Relaxed structures from a DFT study of Ca in place of Hf at the 180° domain wall on (010) in polar orthorhombic (Pca21) Hf0.5Zr0.5O2

They can include metastable forms and reference structures, such as a clean host or a free molecule. Learned potentials proposed many of the starting structures, and made any amorphous part.

The defect with the wall at one place (CaHf27O112Zr28, charge -2), relaxed in r2SCAN+rVV10:
168
Lattice="5.0629 5.2509 0 -5.0629 5.2509 0 0.001 0.0001 35.2089" pbc="T T T"
O -1.215 1.373 0.225
O -3.763 6.501 0.228
O 1.3 6.5 0.228
O -1.216 6.624 0.225
Hf 0.082 2.801 1.152
Zr -2.452 5.073 1.157
Zr 2.611 5.073 1.157
Hf 0.082 8.052 1.152
O -3.101 3.267 2.104
O 1.962 3.268 2.104
O -0.56 4.556 2.132
O -0.56 9.807 2.132
O -0.548 1.927 2.87
O -3.092 5.899 2.894
O 1.971 5.899 2.894
O -0.548 7.178 2.87
Hf 0.106 0.167 3.858
Hf 0.106 5.418 3.858
Zr -2.425 7.705 3.853
Zr 2.637 7.705 3.853
O -1.145 3.848 4.806
O -3.692 4.019 4.803
O 1.371 4.019 4.804
O -1.145 9.099 4.805
O -1.158 1.223 5.21
O -1.158 6.473 5.209
O -3.704 6.644 5.212
O 1.359 6.644 5.212
Hf 0.103 2.79 6.196
Zr -2.428 5.081 6.204
Zr 2.635 5.08 6.204
Hf 0.103 8.042 6.196
O -3.118 3.285 7.143
O 1.944 3.286 7.145
O -0.577 4.538 7.171
O -0.575 9.79 7.17
O -0.59 1.903 7.863
O -3.136 5.92 7.888
O 1.928 5.921 7.887
O -0.593 7.153 7.861
Hf 0.093 0.161 8.902
Hf 0.093 5.413 8.9
Zr -2.439 7.709 8.897
Zr 2.625 7.712 8.897
O -1.145 3.841 9.833
O -3.69 4.028 9.825
O 1.37 4.029 9.826
O -1.146 9.089 9.824
O -1.177 1.222 10.222
O 1.341 1.395 10.23
O -1.177 6.468 10.223
O 1.341 6.648 10.225
Hf 0.095 2.793 11.243
Hf 0.093 8.041 11.243
Zr -2.436 5.079 11.257
Zr 2.629 5.081 11.252
O -3.126 3.278 12.162
O 1.94 3.28 12.161
O -0.586 4.54 12.202
O -0.571 9.805 12.169
O -0.613 1.9 12.885
O -3.161 5.914 12.923
O 1.896 5.924 12.909
O -0.624 7.14 12.878
Hf 0.056 0.156 13.948
Zr -2.479 7.703 13.944
Zr 2.596 7.71 13.946
Hf 0.068 5.423 13.957
O -3.731 4.007 14.848
O 1.339 4.012 14.845
O -1.19 9.101 14.761
O -1.183 3.861 14.859
O 3.849 6.49 15.237
O 1.308 1.372 15.289
O -1.2 6.509 15.273
O 1.317 6.641 15.258
Hf 0.061 2.796 16.288
Zr -2.449 5.081 16.297
Zr 2.606 5.063 16.292
Hf 0.067 8.074 16.275
O -0.668 9.78 17.069
O -3.165 3.32 17.224
O 1.9 3.274 17.224
O -0.536 4.614 17.178
O -0.701 2.023 17.913
O -2.899 5.942 17.999
O 1.922 5.911 18
O -0.513 7.239 18.02
Ca 0.091 0.139 18.944
Hf 0.06 5.43 18.959
Zr -2.451 7.7 18.991
Zr 2.604 7.691 18.985
O -1.167 3.906 19.905
O 1.321 4.007 19.926
O -3.67 3.904 20.015
O -1.238 9.037 20.052
O -1.157 6.47 20.363
O 1.317 6.575 20.366
O -3.662 6.674 20.433
O -1.245 1.363 20.482
Hf 0.079 2.795 21.271
Zr -2.465 5.073 21.267
Zr 2.638 5.08 21.275
Hf 0.1 8.037 21.283
O -3.113 3.283 22.335
O 1.938 3.311 22.319
O -0.577 4.55 22.304
O -0.539 9.814 22.316
O -0.511 1.956 23.099
O -3.073 5.886 23.099
O 1.984 5.892 23.091
O -0.548 7.187 23.065
Hf 0.114 0.179 23.988
Hf 0.105 5.424 23.972
Zr -2.436 7.698 23.969
Zr 2.645 7.694 23.985
O -3.724 3.886 24.983
O 1.334 3.889 24.979
O -1.177 3.991 24.976
O -1.18 9.238 24.97
O -1.142 1.237 25.438
O -1.142 6.492 25.423
O -3.69 6.633 25.428
O 1.369 6.629 25.421
Hf 0.066 2.801 26.303
Zr -2.463 5.078 26.303
Zr 2.597 5.073 26.302
Hf 0.064 8.049 26.299
O -1.811 3.274 27.303
O -4.355 4.548 27.334
O 0.71 4.547 27.336
O -1.812 8.524 27.301
O 0.674 1.936 28.073
O -1.844 5.892 28.097
O 3.215 5.89 28.099
O 0.675 7.186 28.071
Hf 0.023 0.17 29.008
Hf 0.024 5.422 29.01
Zr -2.508 7.701 28.999
Zr 2.555 7.7 28.998
O 1.292 3.857 30.001
O -1.224 4.01 29.997
O 3.838 4.009 29.997
O 1.292 9.107 30.001
O -1.244 1.389 30.42
O -3.791 6.478 30.416
O 1.272 6.479 30.417
O -1.244 6.64 30.419
Hf 0.024 2.793 31.341
Zr -2.507 5.079 31.345
Zr 2.556 5.079 31.345
Hf 0.025 8.044 31.341
O -1.844 3.275 32.319
O 0.674 4.551 32.343
O -1.844 8.526 32.319
O 0.674 9.802 32.343
O 0.677 1.934 33.085
O -1.845 5.89 33.112
O 3.218 5.89 33.113
O 0.677 7.185 33.085
Hf 0.038 0.176 34.048
Hf 0.038 5.427 34.048
Zr -2.491 7.697 34.041
Zr 2.572 7.697 34.042
O -1.182 3.877 34.987
O -3.73 3.997 34.989
O 1.333 3.997 34.989
O -1.182 9.128 34.987
